Relaxed structures: amorphous Zn38In32Si30 oxide

A learned potential made each cell by melting and quenching, and DFT then relaxed it at 0 K.

A cell of the glass, with its volume free (In12O57Si12Zn15), relaxed in r2SCAN+rVV10:
96
Lattice="10.7388 0 0 0 10.7388 0 0 0 10.7388" pbc="T T T"
Si 8.169 2.922 0.249
O 9.004 4.689 0.163
Zn 1.864 6.851 0.321
O 7.437 1.395 0.395
O 3.611 3.059 0.672
O 0.011 9.839 0.742
O 1.555 4.724 0.793
Zn 7.194 5.649 0.993
O 4.758 7.839 0.978
O 9.497 2.382 1.133
In 9.187 8.381 1.136
O 7.005 3.733 1.162
Zn 6.193 0.49 1.531
Si 2.318 3.534 1.57
Zn 9.912 5.345 1.749
O 7.373 9.601 1.741
O 1.23 2.373 1.841
O 0.287 6.979 1.786
In 5.203 3.598 2.149
O 5.295 5.711 2.2
O 8.322 6.69 2.16
O 2.775 6.733 2.255
Si 10.447 2.487 2.41
Si 4.389 7.02 2.367
O 2.639 0.02 2.797
In 0.617 10.287 2.756
O 5.384 1.616 2.95
O 3.091 3.656 3.064
O 10.081 3.937 3.079
Si 1.338 6.979 3.075
O 9.534 9.331 3.074
Si 8.017 9.938 3.217
O 7.969 0.757 3.572
O 10.576 1.365 3.617
O 4.549 7.934 3.693
O 1.391 8.471 3.694
In 3.53 1.497 3.868
Zn 7.671 7.116 3.923
Zn 3.175 9.246 3.918
O 6.127 3.964 4.099
O 1.193 5.765 4.115
O 7.269 9.024 4.339
In 7.132 2.251 4.639
Zn 2.66 4.447 4.976
In 10.25 4.677 5.013
O 9.181 6.449 5.135
O 6.506 6.374 5.26
Si 5.817 4.921 5.404
O 4.24 5.386 5.53
O 3.225 10.39 5.497
Zn 9.958 1.383 5.558
Zn 4.774 7.345 5.634
O 3.426 2.503 5.663
O 8.898 3.093 5.661
O 6.283 1.182 6.177
O 1.129 4.186 6.233
In 7.078 10.007 6.207
O 9.134 10.578 6.273
O 5.237 9.027 6.555
Zn 2.46 1.103 6.725
O 6.325 4.021 6.657
Si 8.98 6.953 6.668
O 0.662 1.693 6.929
Zn 4.992 2.547 6.864
O 2.906 8.142 6.911
Si 3.718 9.548 6.87
O 7.829 8.068 7.008
O 10.332 7.705 7.174
Zn 8.196 3.708 7.545
Si 0.866 3.21 7.55
O 8.614 5.696 7.637
Zn 1.402 7.727 7.961
In 9.58 9.595 8.002
O 3.452 10.68 8.01
O 10.33 3.785 8.317
O 2.214 3.162 8.509
O 7.522 10.125 8.559
O 5.043 2.336 8.721
O 0.663 9.511 8.86
In 7.068 8.066 8.983
O 4.972 8.223 9.236
In 6.61 1.133 9.28
O 7.955 2.888 9.303
In 9.87 5.644 9.308
O 1.084 6.315 9.282
Zn 2.334 4.721 9.59
In 3.465 1.629 9.776
O 8.981 7.795 9.861
O 6.383 6.34 10.121
O 3.637 6 10.176
Si 4.886 6.956 10.276
Si 1.198 9.941 10.342
O 1.822 0.66 10.392
Zn 4.048 9.491 10.541
O 4.991 0.324 10.674
O 2.295 8.775 10.723

A cell of the glass, with its volume free (In14O61Si12Zn16), relaxed in r2SCAN+rVV10:
103
Lattice="10.8903 0 0 0 10.8903 0 0 0 10.8903" pbc="T T T"
O 10.142 4.407 0.089
O 10.756 6.921 0.424
Zn 0.662 3.134 0.545
O 9.591 10.705 0.477
O 4.199 4.18 0.73
O 6.673 2.443 0.902
O 8.321 8.336 0.855
Si 4.518 10.454 0.893
Si 10.005 5.646 1.129
Zn 10.411 8.652 1.099
O 4.036 1.07 1.293
O 5.96 6.906 1.316
O 6.058 10.081 1.313
O 8.411 5.886 1.516
O 3.552 9.222 1.514
Si 7.514 7.221 1.744
O 1.943 3.401 1.991
Si 3.218 4.412 2.038
O 9.82 2.484 2.114
O 2.895 5.998 2.091
Zn 7.89 2.411 2.292
Zn 4.263 7.355 2.264
O 10.711 5.344 2.544
In 10.205 0.524 2.61
O 0.369 9.632 2.558
Zn 2.444 9.616 3.019
O 7.454 7.897 3.239
In 4.535 1.804 3.265
O 4.182 3.951 3.339
In 6.714 9.925 3.369
O 8.306 0.363 3.454
In 0.028 3.497 3.631
Zn 1.16 6.288 3.628
O 6.548 2.407 3.786
O 4.805 10.696 3.844
O 2.374 7.82 3.957
O 0.513 1.484 4.146
O 4.873 7.238 4.154
Zn 5.973 4.167 4.407
Zn 0.228 9.175 4.45
O 1.392 4.626 4.589
O 10.65 7.37 4.719
O 2.012 10.328 4.731
O 3.041 1.927 4.845
O 9.134 3.244 4.947
O 7.488 5.315 4.865
Zn 7.93 1.632 5.035
Si 1.733 0.992 5.118
Si 3.509 7.429 5.057
In 6.734 7.272 5.241
O 6.637 9.417 5.451
In 3.067 4.042 5.551
Zn 4.711 10.178 5.705
Si 8.61 4.524 5.807
O 10.211 10.154 5.798
O 5.053 3.782 6.049
O 3.214 6.166 6.019
O 9.863 5.47 6.228
Si 10.085 7.089 6.211
O 3.739 8.574 6.198
Zn 8.418 9.775 6.206
O 8.551 7.712 6.426
O 1.418 0.946 6.723
O 7.887 0.775 6.786
O 7.875 4.084 7.194
O 5.896 6.73 7.161
O 0.158 7.804 7.345
In 0.699 9.863 7.32
O 2.185 3.868 7.446
O 4.757 10.808 7.551
In 5.866 4.366 7.823
In 3.853 7.216 7.874
Zn 9.14 1.541 8.015
Zn 6.609 10.829 8.003
O 10.36 2.988 8.079
In 7.529 7.205 8.437
O 2.503 9.658 8.435
In 1.287 2.203 8.454
Si 3.653 10.795 8.737
Si 2.464 4.772 8.767
O 4.077 5.115 8.753
O 1.869 6.274 8.819
O 7.482 9.213 8.792
O 10.352 10.859 8.762
O 9.313 6.329 8.895
O 3.109 1.376 9.084
In 9.091 4.324 9.101
Zn 0.155 6.928 9.274
O 5.552 2.917 9.417
O 6.796 5.475 9.478
O 8.226 2.517 9.572
O 6.618 0.612 9.851
O 4.102 7.55 9.929
O 2.039 3.747 9.959
Si 6.78 2.202 10.219
O 4.262 10.248 10.179
Si 10.875 10.856 10.318
Zn 2.629 8.691 10.392
Zn 3.846 2.573 10.51
O 0.735 1.365 10.575
In 5.091 5.777 10.614
O 0.841 9.467 10.59
In 7.649 9.974 10.726

A cell of the glass, with its volume free (In12O57Si12Zn15), relaxed in r2SCAN+rVV10:
96
Lattice="10.8331 0 0 0 10.8331 0 0 0 10.8331" pbc="T T T"
O 8.954 8.751 0.24
O 4.429 2.099 0.375
Si 5.366 6.474 0.384
O 8.314 3.936 0.672
O 5.591 4.928 0.704
In 2.116 6.22 0.699
O 6.92 10.567 0.693
Zn 1.126 3.171 1.365
O 1.716 1.359 1.486
O 2.832 4.451 1.48
O 2.678 8.209 1.453
O 9.978 2.42 1.754
O 5.359 7.331 1.779
In 5.488 9.416 1.861
Zn 3.573 1.499 1.986
O 0.482 9.351 2.046
Si 8.607 3.311 2.136
Zn 9.453 8.7 2.104
O 0.77 6.682 2.235
O 9.161 10.655 2.391
Si 1.412 8.137 2.539
In 0.235 0.546 2.618
O 7.37 2.407 2.674
O 4.138 10.657 2.748
Si 2.916 4.196 3.123
O 4.002 2.989 3.347
O 9.081 4.302 3.343
O 1.413 3.626 3.387
Zn 5.003 6.501 3.547
O 8.689 7.579 3.496
O 6.775 9.482 3.534
In 8.006 0.6 3.826
O 6.33 5.219 4.045
O 3.278 5.524 3.958
In 5.912 3.227 4.149
O 1.828 8.363 4.092
Si 7.839 8.624 4.432
O 1.583 0.322 4.542
In 3.343 9.868 4.46
O 10.168 1.537 4.676
In 10.674 3.691 4.65
O 4.333 7.926 4.748
In 8.211 5.766 4.754
O 6.763 1.598 5.042
O 8.727 9.793 5.133
Zn 2.605 6.929 5.196
Si 0.613 1.05 5.622
O 7.284 7.608 5.587
O 9.929 5.176 5.779
O 4.836 10.47 5.878
O 1.137 2.51 6.185
Zn 5.507 7.583 6.232
O 5.332 3.26 6.529
O 7.489 4.804 6.765
In 6.165 1.345 6.944
O 0.274 0.096 6.971
O 5.031 5.858 7.027
Zn 9.147 9.758 7.01
O 2.131 6.997 7.052
O 2.63 10.172 7.135
O 8.286 0.655 7.311
Si 5.983 4.539 7.325
Si 4.235 10.051 7.315
Zn 9.241 4.493 7.512
O 4.678 8.553 7.805
O 9.761 8.246 7.913
In 1.688 3.103 8.121
Zn 0.735 7.811 8.07
O 0.319 4.65 8.159
Si 1.456 10.703 8.161
O 4.793 0.392 8.279
In 3.45 6.163 8.348
Si 8.416 1.395 8.74
O 9.355 2.722 8.721
O 1.729 1.25 8.912
O 6 4.344 8.936
O 3.104 4.242 9.04
O 6.871 1.786 9.063
O 1.351 9.493 9.246
O 7.411 9.481 9.171
Zn 8.717 7.655 9.415
Zn 5.709 8.611 9.45
O 9.206 5.717 9.472
Si 10.806 5.326 9.6
O 0.967 6.614 9.803
O 9.019 0.507 10.013
In 5.482 0.729 10.249
Zn 7.315 4.901 10.232
O 6.549 7 10.206
Zn 4.51 3.778 10.356
O 3.926 6.69 10.363
Si 8.129 10.037 10.548
Zn 9.719 2.824 10.628
O 0.344 4.237 10.749
Zn 2.592 9.386 10.747
O 4.528 9.667 10.689

A cell of the glass, with its volume free (In14O60Si12Zn15), relaxed in r2SCAN+rVV10:
101
Lattice="11.0039 0 0 0 11.0039 0 0 0 11.0039" pbc="T T T"
O 7.371 7.298 0.037
Zn 0.733 4.677 0.105
Zn 10.593 7.624 0.193
O 4.25 7.055 0.329
O 1.275 8.588 0.29
In 0.884 10.554 0.283
In 4.525 10.812 0.295
O 2.628 0.634 0.426
O 0.784 2.686 0.639
In 2.908 2.682 0.72
In 4.635 5.06 0.65
Zn 6.538 2.442 0.773
O 5.784 9.321 1.122
O 2.431 4.771 1.277
O 10.727 5.942 1.376
O 9.576 8.943 1.37
Zn 7.636 8.711 1.512
O 10.652 0.555 1.636
O 4.755 3.176 1.634
Zn 9.329 4.554 1.58
Si 0.261 2.024 2.021
O 5.832 5.964 2.324
In 4.737 7.927 2.29
O 7.139 2.017 2.536
O 4.065 0.596 2.658
O 10.205 3.033 2.676
Zn 9.838 7.485 2.728
In 1.571 5.892 2.776
Zn 9.57 10.433 2.784
O 1.586 1.717 2.995
O 8.143 4.651 3.103
O 8.002 7.262 3.065
O 0.68 7.748 3.096
O 7.722 10.088 3.237
Si 7.141 5.913 3.341
O 3.314 6.91 3.318
In 5.248 2.224 3.438
Si 2.687 0.561 3.52
O 1.927 10.118 3.538
In 8.563 2.694 3.949
O 5.414 8.842 4.037
Si 0.966 8.921 4.178
Zn 4.424 5.71 4.254
O 1.186 4.715 4.396
O 10.435 9.469 4.359
Si 6.621 9.812 4.37
O 9.75 0.967 4.594
O 4.333 3.764 4.604
O 6.463 5.81 4.816
O 6.07 0.32 4.92
O 3.096 1.175 4.972
Zn 2.524 3.448 5.082
O 6.724 2.731 5.217
O 1.499 8.326 5.545
Zn 0.302 1.409 5.62
Zn 10.991 4.456 5.846
O 7.414 9.351 5.78
Zn 5.959 4.363 5.935
In 9.241 10.34 5.857
O 9.255 3.446 5.979
Si 6.514 1.367 6.083
O 3.971 6.242 6.107
O 1.217 2.873 6.37
O 7.987 1.114 6.75
In 3.117 8.076 6.672
O 4.459 9.595 6.789
O 1.384 10.993 6.781
In 3.543 0.435 6.885
O 5.413 1.496 7.222
Si 8.964 2.435 7.246
Zn 6.167 8.94 7.241
O 0.12 5.801 7.328
O 10.268 9.471 7.423
O 10.254 1.572 7.61
Si 3.96 5.552 7.596
O 5.149 4.44 7.671
O 2.524 4.819 7.75
Zn 10.687 7.566 7.93
Si 0.714 10.06 7.943
O 1.566 8.672 8.23
In 1.135 2.05 8.431
O 8.134 3.149 8.431
O 3.124 1.611 8.51
Si 1.124 5.196 8.48
O 3.953 6.92 8.48
O 6.978 8.169 8.7
In 4.943 2.678 9.038
O 7.894 5.682 8.95
O 0.547 3.866 9.2
O 0.628 0 9.272
O 9.572 7.621 9.516
Si 7.996 7.199 9.55
Si 7.949 4.226 9.684
O 1.255 6.252 9.711
O 4.133 9.396 9.83
In 2.723 7.831 10.021
O 3.686 3.867 10.168
Zn 5.629 8.204 10.321
O 6.486 3.9 10.368
O 5.663 1.294 10.48
O 9.089 4.071 10.788

A cell of the glass, with its volume free (In12O57Si12Zn15), relaxed in r2SCAN+rVV10:
96
Lattice="10.6544 0 0 0 10.6544 0 0 0 10.6544" pbc="T T T"
O 2.378 8.334 0.098
O 4.553 10.556 0.107
O 9.321 0.386 0.153
O 9.073 3.295 0.181
Si 5.483 9.191 0.173
Si 4.429 4.904 0.335
O 3.933 3.346 0.518
O 6.959 9.72 0.553
In 7.144 3.363 0.832
In 2.713 10.119 0.873
Si 8.386 6.81 1.128
O 1.041 3.696 1.232
O 9.14 8.256 1.161
Zn 0.612 5.608 1.382
O 4.83 8.318 1.399
O 9.242 5.629 1.829
O 6.909 6.764 1.802
In 10.028 2.584 1.899
O 4.493 5.665 1.855
In 8.602 10.145 2.032
O 7.891 1.645 2.27
Si 5.382 7.04 2.252
O 10.45 0.585 2.506
O 6.024 3.334 2.609
O 2.466 0.254 2.665
O 1.453 6.501 2.834
O 5.552 0.761 3.324
Si 6.626 1.965 3.296
Zn 4.331 4.142 3.301
Si 1.035 10.64 3.378
O 0.743 9.061 3.504
O 3.065 2.809 3.743
O 10.156 3.639 3.675
O 7.818 9.304 3.686
O 5.294 7.425 3.802
Zn 9.202 5.358 3.879
Si 0.863 7.484 3.933
Zn 3.769 1.082 4.337
In 5.9 9.514 4.424
In 1.23 2.979 4.525
O 10.044 7.053 4.499
O 1.177 0.818 4.758
O 7.1 2.332 4.8
O 3.929 9.882 4.931
O 4.451 4.999 5.022
O 7.702 5.268 5.029
Zn 8.789 8.642 5.232
O 1.866 7.491 5.296
O 9.087 0.712 5.43
In 6.011 6.344 5.59
Zn 3.082 6.091 5.81
Si 7.688 1.283 5.939
O 6.948 8.151 6.037
O 6.554 0.155 6.13
O 3.95 1.956 6.358
O 0.578 3.015 6.472
Zn 7.695 4.138 6.519
In 3.001 9.019 6.537
O 10.203 9.03 6.492
In 0.085 0.384 6.557
Zn 4.438 3.793 6.667
Zn 0.343 7.383 6.734
O 4.318 7.39 6.871
O 2.613 4.654 7.097
O 7.881 2.29 7.215
O 0.147 5.603 7.224
O 2.058 0.165 7.266
O 5.919 4.952 7.333
Si 1.065 4.269 7.39
Si 3.459 0.994 7.568
In 6.2 9.293 7.611
O 4.392 10.336 7.863
O 1.929 7.824 8.204
O 8.507 4.636 8.322
O 10.299 1.02 8.54
O 7.954 9.754 8.576
Zn 3.927 7.045 8.748
In 9.171 2.755 8.822
O 3.333 1.953 8.902
O 0.651 3.767 8.919
Zn 6.853 5.464 8.956
Zn 9.906 5.654 9.104
O 5.442 8.288 9.459
O 0.13 9.209 9.6
Si 1.253 7.955 9.691
Zn 7.538 0.441 9.848
Zn 8.665 8.563 9.837
Si 10.637 0.172 9.887
O 6.657 2.072 9.932
O 3.515 5.658 9.939
Zn 4.819 1.774 10.135
O 8.201 6.632 10.114
O 0.473 6.616 10.188
In 2.013 2.93 10.277
O 1.332 0.794 10.565
O 6.004 4.844 10.562

A cell of the glass, with its volume free (In12O57Si12Zn15), relaxed in r2SCAN+rVV10:
96
Lattice="10.6761 0 0 0 10.6761 0 0 0 10.6761" pbc="T T T"
O 10.441 3.04 0.042
O 5.321 3.025 0.253
O 9.665 5.486 0.376
Zn 2.917 5.727 0.709
In 9.331 9.471 0.677
Si 1.976 8.963 0.817
O 2.238 2.045 0.875
O 7.085 1.158 1.033
O 4.986 5.71 0.993
Zn 8.068 6.418 0.984
O 2.925 7.673 1.01
Zn 4.841 7.757 1.101
Zn 10.421 1.586 1.337
O 0.542 8.812 1.545
O 2.801 10.172 1.607
O 5.647 9.389 1.746
Zn 10.629 4.892 1.944
O 8.357 8.093 1.868
Si 2.526 1.059 2.092
O 1.974 4.999 2.166
O 7.314 5.24 2.274
O 9.37 0.095 2.408
Si 5.764 5.52 2.466
O 10.001 3.251 2.823
Zn 7.695 0.79 2.867
O 1.136 0.963 2.948
O 3.85 1.398 2.946
O 5.465 7.01 3.075
Zn 4.489 10.147 3.171
In 6.928 8.478 3.296
Zn 0.174 9.797 3.292
O 4.959 4.455 3.407
O 7.483 2.612 3.552
O 0.279 5.998 3.685
Si 1.764 5.317 3.78
O 6.132 0.357 3.942
In 5.399 2.443 3.931
Si 8.902 3.213 4.027
Zn 0.954 2.291 4.359
O 2.817 6.39 4.512
O 1.862 3.946 4.644
O 3.261 9.718 4.685
O 8.755 4.519 4.942
Zn 9.575 6.336 4.917
O 0.324 8.812 4.913
O 9.673 2.03 5.01
O 8.173 7.829 5.013
O 5.857 8.653 5.308
In 4.483 5.228 5.385
O 2.312 1.404 5.607
In 2.146 8.115 5.575
O 4.806 3.157 5.779
Zn 6.307 10.503 5.842
O 6.309 6.045 5.873
Si 3.192 0.087 5.961
Si 6.832 7.553 6.009
O 8.267 10.604 6.014
Zn 9.476 9.03 6.162
Si 8.9 1.391 6.375
O 4.64 0.42 6.619
O 7.705 2.439 6.641
O 9.254 6.352 6.832
In 2.941 2.895 6.897
O 2.982 4.984 6.949
In 8.135 4.616 7.011
O 2.338 9.899 7.096
O 10.037 1.26 7.506
O 3.1 7.427 7.453
Zn 5.95 2.506 7.625
O 7.02 8.004 7.572
O 10.307 8.833 7.872
O 6.432 4.395 8.048
Zn 10.454 6.964 8.133
Si 2.671 5.988 8.194
O 1.808 1.78 8.516
O 4.246 3.059 8.478
O 9.506 4.124 8.625
In 0.595 10.514 8.594
O 1.179 5.944 8.741
In 3.589 9.117 8.673
Zn 0.123 2.638 8.759
O 6.696 1.462 9.248
Si 6.872 7.891 9.187
O 3.582 5.705 9.518
O 5.309 8.264 9.618
O 4.24 0.057 9.775
In 5.515 4.86 9.752
O 7.185 6.459 9.855
O 7.719 9.114 9.889
O 1.86 9.225 9.881
In 3.475 1.963 9.958
Si 9.317 4.105 10.244
O 10.312 0.302 10.407
In 6.108 10.362 10.516
Si 6.775 2.338 10.621
O 7.816 3.586 10.622
